Relaxed point defects in ScMgAuO3 (R-3m)

Each is one defect in a periodic cell, named by the atoms that it adds and removes. Nearby atoms may have rearranged, and its site needn't be the most stable one. Unless it was free, the lattice is the bulk crystal's, which may come from another functional.

One interstitial Mg atom (Au18Mg19O54Sc18, charge +1, atomic moments summing to 0.7 μB), relaxed in r2SCAN:
109
Lattice="-4.8691 -8.4335 0 4.8691 -8.4335 0 1.623 -4.6853 17.2591" pbc="T T T"
Sc 1.623 -14.076 0.058
O -0.036 -13.117 1.017
O -1.631 -10.328 1.019
O 1.624 -10.322 1.026
O -3.248 -7.561 1.035
O -0.002 -7.507 1.038
O 3.249 -7.51 1.034
O -1.587 -4.682 1.021
O 0.004 -1.894 1.019
O 1.622 -4.707 1.062
Mg -1.638 -10.351 2.947
Mg 0.009 -1.919 2.948
Mg -0.017 -13.137 2.955
Mg 1.622 -10.312 2.965
Mg -3.248 -7.551 2.988
Mg -0.005 -7.499 2.977
Mg 3.25 -7.499 2.973
Mg -1.611 -4.705 2.958
Mg 1.621 -4.725 3.02
O 1.62 -14.099 3.266
O -0.027 -16.927 3.524
O -3.249 -11.277 3.544
O -0.01 -11.246 3.503
O 3.251 -11.248 3.506
O -1.599 -8.493 3.523
O 1.622 -8.434 3.515
O -1.616 -14.077 3.583
O -0.01 -5.643 3.585
Au 1.608 -13.402 5.393
Au -0.175 -17.014 5.564
Au -1.535 -14.092 5.645
Au -3.249 -11.261 5.596
Au -0.05 -11.184 5.553
Au 3.295 -11.194 5.556
Au -1.447 -8.58 5.563
Au 1.623 -8.411 5.56
Au -0.083 -5.658 5.646
Mg 1.627 -15.611 6.672
O 0.114 -16.75 7.639
O -3.244 -11.203 7.642
O -0.027 -11.201 7.597
O 3.278 -11.205 7.598
O 1.625 -8.426 7.596
O -1.73 -8.318 7.64
O -1.525 -14.086 7.703
O -0.093 -5.654 7.704
O 1.627 -14.2 7.963
Sc 1.625 -12.184 8.511
Sc -1.625 -12.171 8.603
Sc 0.008 -9.356 8.62
Sc 3.244 -9.357 8.616
Sc 1.626 -6.543 8.557
Sc 0.008 -3.738 8.605
Sc 1.626 -17.841 8.787
Sc -0.028 -14.928 9.039
Sc 3.281 -14.928 9.041
O -1.585 -10.3 9.636
O 1.627 -10.303 9.578
O 4.836 -10.299 9.635
O 1.627 -4.682 9.598
O -0.008 -12.978 9.682
O 3.26 -12.978 9.682
O 0.084 -7.535 9.668
O 3.168 -7.536 9.662
O 1.626 -16.021 9.805
Au 1.623 -10.308 11.641
Au 0.002 -13.053 11.717
Au 3.248 -13.055 11.715
Au -1.603 -10.312 11.691
Au 4.857 -10.313 11.69
Au 0.037 -7.527 11.709
Au 3.213 -7.523 11.7
Au 1.626 -4.684 11.654
Au 1.628 -15.984 11.82
O -1.618 -10.322 13.739
O 1.621 -10.319 13.705
O 4.871 -10.323 13.74
O 3.248 -7.509 13.743
O 1.624 -4.692 13.711
O 1.628 -15.947 13.847
O 0.005 -13.122 13.759
O 3.245 -13.125 13.755
O -0.001 -7.511 13.755
Mg 1.629 -19.691 14.275
Mg -0.011 -16.889 14.287
Mg 3.26 -16.895 14.306
Mg -1.625 -14.064 14.256
Mg 1.625 -14.059 14.291
Mg 4.874 -14.063 14.26
Mg 0.004 -11.248 14.289
Mg 3.241 -11.249 14.271
Mg 1.626 -8.453 14.266
O 1.634 -19.69 16.226
O -0.017 -16.889 16.222
O 3.252 -16.901 16.243
O -1.625 -14.077 16.202
O 1.626 -14.061 16.23
O 4.868 -14.066 16.209
O -0.008 -11.252 16.234
O 3.242 -11.257 16.216
O 1.632 -8.455 16.207
Sc 1.621 -15.948 17.239
Sc -0.005 -13.136 17.245
Sc 4.865 -10.323 17.25
Sc 0.003 -7.513 17.241
Sc 3.244 -7.518 17.245
Sc 1.626 -4.703 17.238
Sc 3.247 -13.133 17.254
Sc 1.626 -10.32 17.255

One interstitial Sc atom (Au18Mg18O54Sc19, charge +3), loosely relaxed in r2SCAN:
109
Lattice="-4.8691 -8.4335 0 4.8691 -8.4335 0 1.623 -4.6853 17.2591" pbc="T T T"
Sc -0.003 -5.626 0.002
O -0.001 -13.114 0.988
O -1.617 -10.315 0.986
O 1.617 -10.312 1.025
O -3.242 -7.497 1.007
O -0.006 -7.503 1.021
O 3.252 -7.498 1.028
O -1.63 -4.689 1.02
O 1.636 -4.679 1.011
O 0.004 -1.872 1.027
Mg -0.027 -13.098 2.9
Mg -1.623 -10.337 2.896
Mg -3.256 -7.497 2.939
Mg -1.626 -4.664 2.949
Mg 1.653 -4.665 2.92
Mg 1.621 -10.301 2.964
Mg 0.008 -7.498 2.951
Mg 3.248 -7.494 2.967
Mg 0 -1.864 2.966
O 0.004 -16.859 3.531
O -1.619 -14.047 3.524
O 1.593 -14.034 3.457
O -3.241 -11.24 3.52
O -0.007 -11.245 3.516
O 3.246 -11.235 3.527
O -1.625 -8.469 3.453
O 1.622 -8.428 3.529
O 0.025 -5.6 3.46
Au 1.379 -13.917 5.46
Au -1.621 -8.721 5.456
Au 0.243 -5.482 5.462
Au 0.01 -16.86 5.569
Au -1.621 -14.058 5.566
Au -3.24 -11.252 5.561
Au -0.005 -11.252 5.558
Au 3.249 -11.24 5.565
Au 1.623 -8.425 5.567
Sc -1.624 -6.567 6.955
O 1.581 -14.033 7.541
O -1.622 -8.491 7.54
O 0.041 -5.599 7.542
O 0.022 -16.856 7.616
O -1.623 -14.051 7.616
O 3.248 -11.267 7.61
O -3.241 -11.248 7.613
O -0.004 -11.247 7.611
O 1.604 -8.422 7.613
Sc -0.027 -14.994 8.608
Sc -1.622 -12.181 8.649
Sc 1.611 -12.154 8.604
Sc -3.258 -9.397 8.608
Sc 0.016 -9.395 8.609
Sc 3.247 -9.37 8.569
Sc 1.653 -6.561 8.606
Sc 0.015 -3.723 8.607
O 0.023 -13.13 9.599
O -1.621 -10.283 9.604
O 1.628 -10.305 9.604
O 4.867 -10.304 9.603
O 3.248 -7.5 9.601
O 1.603 -4.698 9.6
O 1.578 -15.956 9.677
O 3.247 -13.055 9.678
O 0.049 -7.522 9.68
Sc 3.248 -14.985 10.243
Au 0 -13.123 11.646
Au -1.623 -10.311 11.65
Au 1.618 -4.692 11.646
Au 1.627 -10.296 11.658
Au 4.868 -10.304 11.656
Au 3.246 -7.491 11.651
Au 1.386 -16.071 11.754
Au 3.247 -12.83 11.761
Au 0.246 -7.634 11.757
O 0.003 -13.124 13.684
O -1.62 -10.317 13.687
O 1.632 -10.305 13.699
O 4.866 -10.31 13.698
O 3.245 -7.504 13.694
O 1.621 -4.693 13.685
O 1.6 -15.952 13.757
O 3.25 -13.082 13.763
O 0.03 -7.516 13.758
Mg 1.625 -19.687 14.247
Mg -1.623 -14.056 14.246
Mg 0.004 -11.251 14.248
Mg -0.027 -16.886 14.299
Mg 3.251 -16.888 14.264
Mg 1.617 -14.053 14.262
Mg 4.879 -14.054 14.277
Mg 3.247 -11.214 14.318
Mg 1.651 -8.451 14.314
O 1.621 -19.683 16.187
O -0.011 -16.876 16.208
O 3.256 -16.866 16.194
O -1.626 -14.058 16.186
O 1.632 -14.051 16.193
O 4.868 -14.058 16.21
O 0.009 -11.242 16.188
O 3.244 -11.238 16.229
O 1.628 -8.44 16.226
Sc 1.628 -15.929 17.211
Sc 0.001 -13.117 17.222
Sc -1.619 -10.312 17.222
Sc 4.873 -10.314 17.239
Sc 3.245 -7.493 17.237
Sc 1.625 -4.686 17.238
Sc 3.247 -13.122 17.251
Sc 0 -7.496 17.251

One interstitial Sc atom (Au18Mg18O54Sc19, charge +2, atomic moments summing to 0.8 μB), relaxed in r2SCAN:
109
Lattice="-4.8691 -8.4335 0 4.8691 -8.4335 0 1.623 -4.6853 17.2591" pbc="T T T"
Sc -0.001 -5.624 0.003
O -0.005 -13.112 0.99
O -1.618 -10.318 0.988
O 1.617 -10.312 1.02
O -3.244 -7.498 1.004
O -0.003 -7.503 1.016
O 3.251 -7.496 1.026
O -1.629 -4.686 1.014
O 1.638 -4.678 1.012
O 0.004 -1.872 1.025
Mg -0.024 -13.1 2.908
Mg -1.623 -10.333 2.905
Mg -3.252 -7.495 2.942
Mg -1.626 -4.666 2.948
Mg 1.649 -4.667 2.927
Mg 1.62 -10.301 2.963
Mg 0.004 -7.496 2.952
Mg 3.248 -7.493 2.968
Mg 0.001 -1.865 2.967
O 1.597 -14.035 3.432
O -1.625 -8.464 3.431
O 0.02 -5.601 3.433
O 0.003 -16.86 3.516
O -1.62 -14.048 3.515
O -3.241 -11.241 3.511
O -0.007 -11.244 3.508
O 3.245 -11.234 3.513
O 1.622 -8.428 3.514
Au 1.406 -13.927 5.449
Au -1.624 -8.692 5.45
Au 0.213 -5.493 5.45
Au 0.006 -16.863 5.56
Au -1.622 -14.057 5.564
Au -3.236 -11.252 5.559
Au -0.006 -11.251 5.556
Au 3.249 -11.238 5.556
Au 1.623 -8.427 5.558
Sc -1.624 -6.561 7.144
O 1.525 -13.999 7.523
O -1.622 -8.549 7.527
O 0.098 -5.567 7.523
O 0.02 -16.858 7.606
O -1.622 -14.049 7.614
O -3.237 -11.251 7.612
O 3.248 -11.265 7.602
O -0.007 -11.25 7.61
O 1.606 -8.424 7.604
Sc -0.029 -14.994 8.609
Sc -1.622 -12.183 8.645
Sc 1.609 -12.154 8.606
Sc -3.26 -9.399 8.609
Sc 0.017 -9.398 8.609
Sc 3.248 -9.37 8.57
Sc 1.655 -6.56 8.608
Sc 0.017 -3.721 8.608
O 0.02 -13.129 9.61
O -1.621 -10.289 9.612
O 1.633 -10.303 9.605
O 4.863 -10.303 9.605
O 3.248 -7.505 9.602
O 1.607 -4.696 9.61
O 1.528 -15.988 9.694
O 3.247 -13.003 9.688
O 0.1 -7.554 9.693
Sc 3.248 -14.991 10.071
Au -0.001 -13.12 11.656
Au -1.622 -10.312 11.658
Au 1.63 -10.295 11.66
Au 4.867 -10.303 11.658
Au 3.247 -7.493 11.652
Au 1.621 -4.692 11.655
Au 1.411 -16.058 11.766
Au 3.248 -12.859 11.764
Au 0.218 -7.623 11.766
O 0.003 -13.123 13.699
O -1.62 -10.317 13.7
O 1.632 -10.306 13.708
O 4.866 -10.31 13.705
O 3.245 -7.504 13.701
O 1.622 -4.692 13.699
O 1.604 -15.95 13.783
O 3.251 -13.086 13.783
O 0.027 -7.515 13.783
Mg 1.625 -19.686 14.246
Mg -1.622 -14.058 14.245
Mg 0.006 -11.25 14.249
Mg -0.024 -16.884 14.292
Mg 3.251 -16.885 14.265
Mg 1.621 -14.054 14.262
Mg 4.877 -14.056 14.274
Mg 3.248 -11.218 14.311
Mg 1.649 -8.45 14.308
O 1.621 -19.682 16.189
O -0.013 -16.876 16.206
O 3.255 -16.869 16.199
O -1.625 -14.058 16.188
O 1.629 -14.05 16.198
O 4.87 -14.056 16.211
O 0.009 -11.242 16.193
O 3.244 -11.236 16.228
O 1.631 -8.441 16.226
Sc 1.627 -15.93 17.209
Sc 0.001 -13.118 17.226
Sc 3.248 -13.121 17.247
Sc -1.621 -10.311 17.227
Sc 4.872 -10.312 17.238
Sc 0 -7.495 17.246
Sc 3.246 -7.494 17.237
Sc 1.625 -4.686 17.237

O in place of one Mg atom (Au18Mg17O55Sc18, charge -2), loosely relaxed in r2SCAN:
108
Lattice="-4.8691 -8.4335 0 4.8691 -8.4335 0 1.623 -4.6853 17.2591" pbc="T T T"
Sc 3.246 -11.245 0.019
Sc -4.849 -8.418 0.008
Sc -3.25 -5.647 0.011
Sc -1.658 -8.414 0.235
O -3.315 -7.459 0.875
O -0.009 -13.123 1.013
O -1.62 -10.414 0.998
O 1.622 -10.309 1.039
O 3.244 -7.489 1.009
O 0.091 -7.448 0.996
O -1.611 -4.689 1.023
O 1.617 -4.683 1.015
O 0.008 -1.885 1.021
O -1.995 -8.216 2.704
Mg -1.684 -10.3 2.931
Mg -0.036 -7.44 2.928
Mg 0.005 -13.161 2.98
Mg 1.6 -10.293 3.013
Mg 3.286 -7.473 2.975
Mg -1.663 -4.715 2.989
Mg 1.599 -4.665 2.971
Mg 0.01 -1.819 2.989
O -1.662 -14.031 3.506
O -0.043 -11.266 3.487
O -3.268 -11.244 3.536
O 3.25 -11.244 3.483
O 1.621 -8.382 3.471
O -0.007 -5.597 3.531
O -0.144 -16.923 3.636
O 1.606 -13.905 3.636
O -1.116 -8.721 3.887
Au -0.026 -11.261 5.543
Au 3.232 -11.243 5.537
Au 1.615 -8.402 5.525
Au -0.025 -16.866 5.61
Au -1.651 -14.039 5.559
Au 1.612 -14.033 5.612
Au -3.266 -11.212 5.592
Au -0.029 -5.613 5.587
Au -1.646 -8.422 5.775
O -1.655 -14.035 7.621
O -0.031 -11.229 7.615
O 3.21 -11.233 7.605
O 1.585 -8.413 7.599
O -0.054 -5.622 7.648
O 0.013 -16.859 7.682
O 1.621 -14.057 7.684
O -3.269 -11.194 7.655
O -1.714 -8.385 7.785
Sc -0.026 -14.974 8.585
Sc -1.651 -12.164 8.608
Sc 1.591 -12.163 8.601
Sc 4.839 -12.163 8.566
Sc -0.028 -9.354 8.591
Sc 3.216 -9.35 8.563
Sc 1.595 -6.543 8.603
Sc 1.576 -17.786 8.744
Sc 3.209 -14.956 8.724
O -0.033 -13.095 9.621
O 3.226 -13.055 9.647
O 1.595 -10.279 9.606
O 4.795 -10.317 9.631
O 0.007 -7.487 9.64
O 3.209 -7.483 9.607
O 1.589 -4.666 9.613
O 1.557 -15.884 9.699
O -1.624 -10.316 9.653
Au 3.228 -7.48 11.649
Au 1.59 -15.897 11.724
Au -0.016 -13.106 11.664
Au 3.226 -13.096 11.685
Au -1.62 -10.311 11.688
Au 1.602 -10.29 11.651
Au 4.832 -10.308 11.661
Au -0.004 -7.492 11.673
Au 1.609 -4.681 11.657
O -0.008 -13.119 13.719
O 3.228 -13.124 13.739
O -1.623 -10.311 13.74
O 1.608 -10.31 13.712
O 4.858 -10.306 13.706
O -0.012 -7.498 13.721
O 3.237 -7.491 13.709
O 1.619 -4.693 13.716
O 1.617 -15.916 13.77
Mg 1.61 -19.68 14.245
Mg 3.237 -11.243 14.249
Mg 1.613 -8.433 14.248
Mg -0.013 -16.869 14.251
Mg 3.241 -16.868 14.277
Mg -1.623 -14.055 14.287
Mg 4.86 -14.059 14.265
Mg 1.601 -14.043 14.322
Mg -0.003 -11.257 14.297
O 1.584 -19.658 16.168
O -0.004 -16.885 16.178
O 3.258 -16.854 16.205
O -1.61 -14.08 16.217
O 4.86 -14.075 16.196
O 0.027 -11.249 16.225
O 3.258 -11.236 16.177
O 1.616 -8.431 16.182
O 1.616 -14.051 16.251
Sc 0.004 -18.743 17.247
Sc 1.629 -15.936 17.241
Sc 3.254 -13.122 17.243
Sc 1.625 -10.305 17.224
Sc 3.245 -7.498 17.224

O in place of one Mg atom (Au18Mg17O55Sc18, charge -4), loosely relaxed in r2SCAN:
108
Lattice="-4.8691 -8.4335 0 4.8691 -8.4335 0 1.623 -4.6853 17.2591" pbc="T T T"
Sc -0.013 -11.267 0.017
Sc 1.622 -8.447 0.022
Sc -1.613 -2.832 0.022
Sc 1.621 -14.119 0.36
O -3.248 -7.753 0.797
O -0.261 -12.992 1.013
O -1.649 -10.304 0.985
O 1.62 -10.307 1.05
O 0.006 -7.51 1.021
O 3.236 -7.511 1.017
O 1.622 -4.696 1.011
O -1.365 -4.561 1.015
O 0.023 -1.871 0.983
O 1.621 -14.166 2.225
Mg -1.676 -10.224 2.942
Mg 0.051 -1.792 2.938
Mg 0.155 -13.183 3.003
Mg 1.62 -10.332 3.025
Mg -0.065 -7.473 2.976
Mg 3.31 -7.472 2.972
Mg -1.78 -4.752 3.001
Mg 1.622 -4.679 2.964
O -1.606 -14.029 3.542
O -3.248 -11.243 3.498
O -0.088 -11.192 3.462
O 3.33 -11.191 3.451
O 1.623 -8.394 3.471
O -0.019 -5.596 3.541
O -0.103 -16.905 3.645
O -1.521 -8.471 3.655
O 1.624 -13.062 4.313
Au -3.243 -11.257 5.546
Au -0.091 -11.187 5.528
Au 3.332 -11.192 5.514
Au 1.618 -8.446 5.517
Au 0.002 -16.851 5.622
Au -1.597 -14.088 5.587
Au -1.619 -8.419 5.635
Au -0.031 -5.657 5.586
Au 1.617 -13.758 6.059
O -3.238 -11.287 7.616
O -0.025 -11.27 7.626
O 3.268 -11.279 7.609
O 1.614 -8.495 7.592
O 0.01 -16.853 7.706
O -1.573 -14.125 7.668
O -1.616 -8.421 7.721
O -0.052 -5.701 7.666
O 1.628 -14.26 7.99
Sc 1.624 -12.245 8.538
Sc 3.25 -9.429 8.548
Sc 1.622 -6.611 8.513
Sc -1.621 -12.224 8.587
Sc -3.241 -9.409 8.568
Sc 0.002 -9.428 8.589
Sc 0.002 -3.792 8.565
Sc -0.022 -15.068 8.824
Sc -1.596 -6.635 8.84
O -1.626 -10.359 9.628
O 1.634 -10.376 9.595
O 4.872 -10.36 9.602
O 3.16 -7.585 9.625
O 1.621 -4.742 9.591
O -0.033 -13.098 9.662
O 3.287 -13.092 9.653
O 0.091 -7.576 9.667
O 1.623 -16.09 9.764
Au 1.62 -10.354 11.634
Au 4.868 -10.346 11.638
Au 3.208 -7.558 11.638
Au 1.612 -4.708 11.632
Au -0.003 -13.108 11.685
Au 3.257 -13.116 11.672
Au -1.619 -10.336 11.67
Au 0.021 -7.551 11.694
Au 1.644 -16.025 11.769
O 0.015 -13.13 13.727
O 3.246 -13.141 13.709
O -1.618 -10.332 13.726
O 1.621 -10.34 13.688
O 4.873 -10.342 13.691
O -0.019 -7.536 13.738
O 3.248 -7.54 13.665
O 1.613 -4.699 13.688
O 1.648 -15.97 13.796
Mg -1.624 -14.094 14.191
Mg 1.627 -8.464 14.245
Mg 1.628 -19.696 14.306
Mg -0.006 -16.901 14.251
Mg 1.634 -14.081 14.285
Mg 4.864 -14.084 14.268
Mg 0.002 -11.257 14.319
Mg 3.247 -11.269 14.268
Mg 3.256 -16.92 14.389
O -0.037 -16.869 16.146
O -1.628 -14.163 16.08
O 1.651 -8.433 16.142
O 1.574 -19.673 16.21
O 1.66 -14.074 16.187
O 4.83 -14.078 16.173
O 3.244 -11.274 16.175
O 0.045 -11.236 16.221
O 3.249 -16.886 16.294
Sc -3.225 -13.128 17.214
Sc -0.023 -13.128 17.218
Sc 4.869 -10.305 17.248
Sc 3.245 -7.502 17.228
Sc 1.624 -10.304 17.251

O in place of one Mg atom (Au18Mg17O55Sc18, charge -3, atomic moments summing to 0.9 μB), loosely relaxed in r2SCAN:
108
Lattice="-4.8691 -8.4335 0 4.8691 -8.4335 0 1.623 -4.6853 17.2591" pbc="T T T"
Sc -0.007 -11.244 0.002
Sc 1.622 -8.432 0.028
Sc -1.616 -2.809 0.005
Sc 1.624 -14.099 0.397
O -3.248 -7.681 0.828
O -0.166 -13.021 1.014
O -1.642 -10.3 0.996
O 1.622 -10.302 1.048
O 0.003 -7.492 1.022
O 3.242 -7.493 1.019
O 1.623 -4.683 1.015
O -1.457 -4.587 1.014
O 0.017 -1.866 0.993
O 1.623 -14.341 2.421
Mg 0.074 -13.179 2.976
Mg 1.621 -10.325 3.024
Mg -1.676 -10.228 2.955
Mg -0.058 -7.481 2.982
Mg 3.3 -7.479 2.98
Mg -1.697 -4.745 2.974
Mg 1.623 -4.676 2.968
Mg 0.051 -1.793 2.952
O -1.623 -14.037 3.537
O -3.248 -11.245 3.504
O -0.082 -11.204 3.47
O 3.325 -11.203 3.461
O 1.621 -8.401 3.476
O 0 -5.604 3.533
O -0.11 -16.908 3.645
O -1.519 -8.474 3.648
O 1.625 -13.102 4.156
Au -0.073 -11.203 5.53
Au 3.314 -11.206 5.519
Au 1.62 -8.447 5.524
Au -0.002 -16.86 5.62
Au -1.607 -14.084 5.587
Au -3.245 -11.261 5.554
Au -1.618 -8.427 5.625
Au -0.014 -5.654 5.582
Au 1.621 -13.905 5.902
O -3.241 -11.294 7.62
O -0.011 -11.285 7.616
O 3.254 -11.293 7.602
O 1.614 -8.498 7.598
O 0.01 -16.866 7.698
O -1.579 -14.121 7.66
O -1.621 -8.437 7.705
O -0.044 -5.694 7.654
O 1.622 -14.227 7.876
Sc 1.622 -6.613 8.526
Sc -1.622 -12.228 8.598
Sc 1.623 -12.239 8.555
Sc -3.243 -9.414 8.575
Sc 0 -9.427 8.598
Sc 3.249 -9.429 8.561
Sc 0.001 -3.797 8.582
Sc -0.014 -15.064 8.789
Sc -1.605 -6.632 8.786
O 3.267 -13.112 9.643
O -1.623 -10.363 9.628
O 1.631 -10.377 9.602
O 4.866 -10.364 9.607
O 3.176 -7.578 9.625
O 1.621 -4.744 9.599
O 1.625 -16.057 9.735
O -0.015 -13.112 9.656
O 0.069 -7.569 9.656
Au 1.617 -10.351 11.646
Au 4.872 -10.347 11.648
Au 3.214 -7.552 11.646
Au 1.615 -4.705 11.643
Au -0.001 -13.111 11.686
Au 3.253 -13.122 11.671
Au -1.621 -10.338 11.672
Au 0.015 -7.545 11.691
Au 1.639 -16.008 11.751
O 0.012 -13.125 13.734
O 3.248 -13.136 13.714
O -1.619 -10.328 13.728
O 1.619 -10.335 13.704
O 4.877 -10.337 13.705
O -0.017 -7.529 13.742
O 3.249 -7.533 13.682
O 1.616 -4.693 13.702
O 1.646 -15.964 13.789
Mg -1.624 -14.087 14.205
Mg 1.625 -8.458 14.249
Mg 1.632 -19.691 14.312
Mg -0.003 -16.895 14.255
Mg 1.633 -14.075 14.279
Mg 4.866 -14.077 14.265
Mg -0.004 -11.252 14.322
Mg 3.248 -11.264 14.263
Mg 3.255 -16.916 14.377
O -1.625 -14.129 16.11
O 1.591 -19.656 16.229
O -0.024 -16.861 16.165
O 1.656 -14.058 16.194
O 4.836 -14.062 16.183
O 3.245 -11.256 16.183
O 0.028 -11.218 16.236
O 1.642 -8.426 16.161
O 3.249 -16.878 16.293
Sc 0.001 -18.732 17.242
Sc -1.623 -15.922 17.237
Sc -3.225 -13.115 17.227
Sc -0.022 -13.115 17.231
Sc 1.624 -10.297 17.243

O in place of one Sc atom (Au18Mg18O55Sc17, charge -3), loosely relaxed in r2SCAN:
108
Lattice="-4.8691 -8.4335 0 4.8691 -8.4335 0 1.623 -4.6853 17.2591" pbc="T T T"
Sc -1.609 -14.066 0.001
Sc -3.232 -11.253 0.015
Sc 0.018 -11.249 -0.001
Sc 1.636 -8.442 0.005
Sc -3.232 -5.628 0.001
O 0.016 -13.125 1.036
O -1.591 -10.303 1.012
O 1.638 -10.313 1.048
O -3.235 -7.506 1.036
O 0.015 -7.504 1.042
O 3.258 -7.51 1.041
O -1.608 -4.69 1.04
O 1.632 -4.713 1.013
O -0.005 -1.871 1.02
Mg 0.008 -13.123 3.011
Mg -1.587 -10.296 2.968
Mg 1.633 -10.314 3.024
Mg -3.242 -7.5 3.01
Mg 0.011 -7.501 3.014
Mg 3.255 -7.503 3.015
Mg -1.613 -4.684 3.013
Mg 1.634 -4.72 2.971
Mg -0.008 -1.867 2.979
O -3.217 -11.259 3.285
O 0.006 -16.87 3.501
O -1.613 -14.06 3.463
O 1.634 -14.06 3.486
O 0.003 -11.252 3.466
O 3.257 -11.248 3.508
O -1.615 -8.435 3.484
O 1.631 -8.439 3.5
O 0.007 -5.628 3.485
Au -3.326 -11.177 5.314
Au 0.016 -16.849 5.607
Au -1.602 -14.12 5.552
Au 1.656 -14.066 5.574
Au 3.254 -11.265 5.615
Au 0.068 -11.221 5.553
Au -1.604 -8.439 5.573
Au 1.645 -8.44 5.595
Au 0.031 -5.615 5.573
O -3.792 -10.915 7.222
O -1.592 -14.318 7.525
O 0.246 -11.135 7.523
O 0.034 -16.858 7.641
O 1.663 -14.084 7.597
O 3.253 -11.289 7.645
O -1.618 -8.464 7.594
O 1.646 -8.448 7.625
O 0.024 -5.619 7.595
O -2.828 -11.506 8.192
Sc -0.014 -14.941 8.641
Sc 1.566 -12.197 8.636
Sc -0.001 -9.449 8.637
Sc 3.276 -9.39 8.565
Sc 1.692 -6.518 8.636
Sc -3.156 -9.459 8.714
Sc -1.592 -6.58 8.671
Sc 0.114 -3.78 8.707
O 1.655 -15.951 9.648
O 3.273 -13.139 9.642
O 0.027 -7.513 9.614
O 1.671 -10.312 9.672
O 4.856 -10.298 9.674
O 3.274 -7.537 9.674
O 0.236 -13.255 9.755
O -1.521 -9.947 9.85
O 1.352 -4.957 9.851
Au 1.641 -15.936 11.681
Au 0.071 -13.164 11.729
Au 3.259 -13.14 11.671
Au 1.65 -10.318 11.695
Au 4.878 -10.318 11.699
Au 0.017 -7.516 11.656
Au 3.268 -7.527 11.698
Au -1.583 -10.201 11.799
Au 1.563 -4.784 11.797
O 1.638 -15.934 13.78
O 0.01 -13.124 13.814
O 3.259 -13.127 13.769
O 1.642 -10.314 13.784
O 4.885 -10.315 13.785
O 0.015 -7.504 13.764
O 3.266 -7.509 13.786
O -1.609 -10.32 13.87
O 1.646 -4.693 13.872
Mg 1.639 -14.062 14.249
Mg 3.262 -11.257 14.25
Mg 1.635 -8.438 14.248
Mg 1.634 -19.686 14.271
Mg 0.02 -16.875 14.257
Mg 3.263 -16.867 14.259
Mg -1.6 -14.071 14.267
Mg 4.877 -14.068 14.253
Mg 0.021 -11.254 14.261
O 1.632 -19.679 16.241
O 0.014 -16.874 16.229
O 3.261 -16.865 16.231
O -1.605 -14.072 16.238
O 1.647 -14.06 16.222
O 4.867 -14.065 16.225
O 0.019 -11.251 16.234
O 3.261 -11.26 16.221
O 1.637 -8.437 16.224
Sc -3.237 -13.126 17.244
Sc 0.017 -13.124 17.251
Sc 1.637 -10.317 17.251
Sc 0.01 -7.501 17.257

O in place of one Sc atom (Au18Mg18O55Sc17, charge -5), loosely relaxed in r2SCAN:
108
Lattice="-4.8691 -8.4335 0 4.8691 -8.4335 0 1.623 -4.6853 17.2591" pbc="T T T"
Sc -1.616 -14.034 0.011
Sc 1.631 -14.03 0.003
Sc -3.227 -11.243 0.01
Sc -1.599 -8.434 0
Sc 0.005 -5.615 0.37
O 0.013 -13.095 1.015
O -1.596 -10.305 1.011
O 1.618 -10.308 1.018
O 0.01 -7.722 1.028
O -3.251 -7.497 1.04
O 3.264 -7.508 1.032
O -1.816 -4.558 1.028
O 1.814 -4.571 1.011
O -0.004 -1.85 1.033
O -0.003 -5.62 2.402
Mg 0.011 -13.102 2.977
Mg -1.605 -10.293 2.969
Mg 1.624 -10.3 2.979
Mg -3.241 -7.484 3.006
Mg 3.248 -7.49 2.994
Mg 0 -1.864 2.995
Mg 0.008 -7.418 3.07
Mg -1.557 -4.706 3.069
Mg 1.561 -4.71 3.051
O -1.618 -14.038 3.402
O -3.228 -11.231 3.395
O 0.004 -16.857 3.498
O 1.626 -14.045 3.487
O 0.002 -11.236 3.463
O 3.245 -11.226 3.489
O -1.62 -8.426 3.481
O 1.632 -8.432 3.487
Au 0.004 -5.592 5.304
Au -1.603 -14.164 5.478
Au -3.321 -11.165 5.469
Au 0.067 -11.2 5.543
Au 0.006 -16.862 5.6
Au 1.675 -14.052 5.583
Au 3.257 -11.252 5.59
Au -1.601 -8.391 5.57
Au 1.626 -8.412 5.586
O -1.541 -14.429 7.435
O -3.536 -10.993 7.426
O 0.219 -11.116 7.526
O 1.66 -14.057 7.618
O 3.257 -11.243 7.635
O -1.605 -8.399 7.608
O 1.635 -8.421 7.633
O 0.01 -16.862 7.651
O -0.023 -5.64 7.738
Sc -0.017 -14.928 8.628
Sc 1.553 -12.177 8.63
Sc -3.195 -9.424 8.619
Sc -0.031 -9.427 8.627
Sc 3.262 -9.363 8.585
Sc 1.673 -6.467 8.56
Sc 0.101 -3.754 8.563
Sc -1.573 -6.53 8.701
O -2.826 -12.863 9.103
O 1.626 -15.933 9.64
O 0.218 -13.232 9.748
O 3.219 -13.063 9.663
O 1.649 -10.289 9.678
O 4.878 -10.313 9.684
O -1.611 -10.066 9.742
O 0.027 -7.545 9.67
O 3.245 -7.487 9.686
O 1.09 -5.007 10.086
Au 1.626 -15.933 11.653
Au 0.04 -13.129 11.718
Au 3.227 -13.08 11.681
Au -1.606 -10.264 11.715
Au 1.641 -10.299 11.703
Au 4.865 -10.313 11.702
Au 0.023 -7.541 11.691
Au 3.239 -7.498 11.705
Au 1.552 -4.74 11.975
O 1.632 -15.926 13.731
O 0.003 -13.09 13.806
O 3.263 -13.095 13.778
O -1.595 -10.319 13.803
O 1.636 -10.306 13.786
O 4.863 -10.314 13.79
O 0.029 -7.504 13.787
O 3.239 -7.506 13.792
O 1.663 -4.668 13.993
Mg 0.014 -16.864 14.236
Mg 3.255 -16.863 14.228
Mg 1.635 -14.05 14.223
Mg 1.637 -19.64 14.303
Mg -1.579 -14.071 14.305
Mg 4.867 -14.062 14.288
Mg 3.241 -11.235 14.349
Mg 0.027 -11.23 14.352
Mg 1.632 -8.453 14.35
O 1.628 -19.661 16.235
O 0.031 -16.848 16.173
O 3.228 -16.845 16.168
O -1.607 -14.056 16.236
O 1.633 -14.078 16.164
O 4.87 -14.052 16.221
O 0.033 -11.222 16.305
O 3.233 -11.228 16.298
O 1.629 -8.451 16.299
Sc 1.631 -15.922 17.236
Sc 4.861 -15.929 17.255
Sc -3.239 -13.112 17.251
Sc 3.239 -13.122 17.256
